Relaxed structures: Al0.625Ga0.375As0.8125Sb0.1875/Ge on Ge(110)

Each layer is strained to the substrate's lattice, and an alloy is one quasirandom cell.

Bulk Al0.625Ga0.375As0.8125Sb0.1875, strained in its (110) plane (10 Al, 13 As, 6 Ga and 3 Sb atoms), relaxed in r2SCAN+rVV10:
32
Lattice="7.9903 0 0 0 11.3 0 0 0 8.2278" pbc="T T T"
Al 3.903 0.092 1.03
Sb 5.987 4.242 1.035
Al 0.103 5.751 1.027
Ga 3.922 5.756 1.043
As 2.023 9.839 1.044
Sb 5.977 9.843 1.04
Al 0.102 0.015 1.143
As 2.017 4.255 1.051
As 0.038 1.416 3.133
As 3.961 1.402 3.119
Al 2.009 2.869 3.109
As 0.031 7.05 3.122
As 3.962 7.052 3.118
Al 2.012 8.483 3.106
Ga 5.984 2.767 3.169
Al 5.977 8.383 3.184
Al 0.01 11.209 5.048
As 2.014 4.247 5.127
As 5.972 4.251 5.121
Ga 0.018 5.632 5.141
Ga 3.973 5.664 5.126
As 2.01 9.841 5.127
As 5.968 9.853 5.125
Ga 3.967 11.289 5.136
Ga 5.892 2.835 7.098
Al 5.993 8.405 7.096
Sb 0.027 1.4 7.173
As 3.945 1.399 7.163
Al 2.088 2.957 7.187
As 0.033 7.051 7.16
As 3.965 7.053 7.167
Al 1.999 8.503 7.178

A superlattice of the two layers (20 Al, 26 As, 12 Ga, 64 Ge and 6 Sb atoms), relaxed in r2SCAN:
128
Lattice="7.9903 0 0 0 11.3 0 0 0 32.4361" pbc="T T T"
Al 0.106 0.063 1.044
Ga 3.901 5.699 1.027
Al 3.891 0.056 1.078
As 2.001 4.171 1.086
Sb 5.991 4.188 1.075
Al 0.111 5.703 1.084
As 1.995 9.824 1.09
Sb 5.997 9.839 1.073
As 0.036 1.328 3.136
Al 2.006 2.772 3.138
As 3.963 6.964 3.127
Al 2.008 8.398 3.12
As 3.965 1.321 3.183
Ga 5.988 2.683 3.197
As 0.03 6.97 3.182
Al 5.98 8.3 3.186
Al 0.012 11.118 5.049
As 2.019 4.176 5.138
As 5.974 4.177 5.142
Ga 3.979 5.596 5.147
As 2.014 9.759 5.139
As 5.968 9.768 5.132
Ga 0.021 5.554 5.187
Ga 3.97 11.206 5.18
Ga 5.894 2.752 7.114
Al 5.996 8.327 7.109
Sb 0.03 1.315 7.174
As 3.946 1.321 7.193
Al 2.088 2.876 7.191
As 0.034 6.976 7.192
As 3.969 6.978 7.187
Al 2.001 8.421 7.188
Al 3.904 0.011 9.276
As 2.019 4.177 9.274
Sb 5.993 4.159 9.279
Al 0.106 5.67 9.273
Ga 3.927 5.674 9.283
As 2.024 9.763 9.27
Sb 5.979 9.765 9.281
Al 0.104 11.236 9.378
Al 2.01 2.796 11.325
Al 2.014 8.413 11.327
As 0.046 1.336 11.37
As 3.959 1.326 11.354
Ga 5.988 2.678 11.411
As 0.038 6.975 11.357
As 3.96 6.976 11.353
Al 5.981 8.296 11.421
As 2.012 4.165 13.342
Ga 3.988 5.574 13.35
As 2.014 9.767 13.347
Al 0.005 11.126 13.284
As 5.977 4.159 13.358
Ga 0.007 5.551 13.366
As 5.975 9.766 13.357
Ga 3.987 11.207 13.363
As 4.002 1.348 15.37
Sb 7.98 1.361 15.396
Al 2.102 2.864 15.4
Ga 5.897 2.883 15.44
As 3.999 7.005 15.375
As 7.985 7.003 15.363
Al 1.998 8.421 15.396
Al 5.991 8.436 15.414
Ge 2.021 4.291 17.393
Ge 5.965 4.296 17.407
Ge 0.001 5.674 17.443
Ge 2.008 9.878 17.394
Ge 5.977 9.878 17.411
Ge 3.993 0.017 17.454
Ge 3.991 5.72 17.488
Ge 7.986 11.244 17.574
Ge 3.991 1.502 19.409
Ge 1.996 2.919 19.421
Ge 5.99 2.913 19.424
Ge 7.987 7.152 19.412
Ge 2.002 8.561 19.446
Ge 0 1.498 19.454
Ge 3.994 7.16 19.461
Ge 5.984 8.562 19.457
Ge 3.991 0.085 21.417
Ge 1.992 4.309 21.436
Ge 5.994 4.31 21.433
Ge 3.992 5.715 21.434
Ge 7.989 5.729 21.413
Ge 1.991 9.973 21.441
Ge 5.995 9.977 21.444
Ge 0 0.094 21.454
Ge 3.991 1.496 23.423
Ge 1.995 2.911 23.444
Ge 5.992 2.906 23.435
Ge -0.001 7.145 23.419
Ge 3.992 7.143 23.428
Ge 1.996 8.56 23.439
Ge 5.99 8.557 23.433
Ge 0 1.498 23.451
Ge 3.993 0.084 25.427
Ge 7.989 0.08 25.439
Ge 1.997 4.321 25.445
Ge 5.991 4.324 25.426
Ge 3.994 5.736 25.432
Ge 7.989 5.736 25.425
Ge 1.997 9.966 25.445
Ge 5.99 9.971 25.427
Ge 4.001 1.493 27.431
Ge 7.982 1.493 27.434
Ge 1.996 2.896 27.442
Ge 5.992 2.918 27.425
Ge 4.002 7.144 27.434
Ge 7.981 7.145 27.43
Ge 1.997 8.545 27.443
Ge 5.99 8.568 27.426
Ge 0.006 0.089 29.432
Ge 3.987 0.091 29.439
Ge 1.995 4.339 29.421
Ge 5.994 4.326 29.428
Ge 0.006 5.743 29.437
Ge 3.988 5.736 29.435
Ge 1.998 9.987 29.422
Ge 5.991 9.975 29.426
Ge 5.991 2.781 31.322
Ge 5.996 8.432 31.322
Ge 1.996 2.898 31.39
Ge 1.993 8.545 31.395
Ge 0.036 1.446 31.458
Ge 3.957 1.444 31.477
Ge 0.034 7.088 31.48
Ge 3.959 7.097 31.465
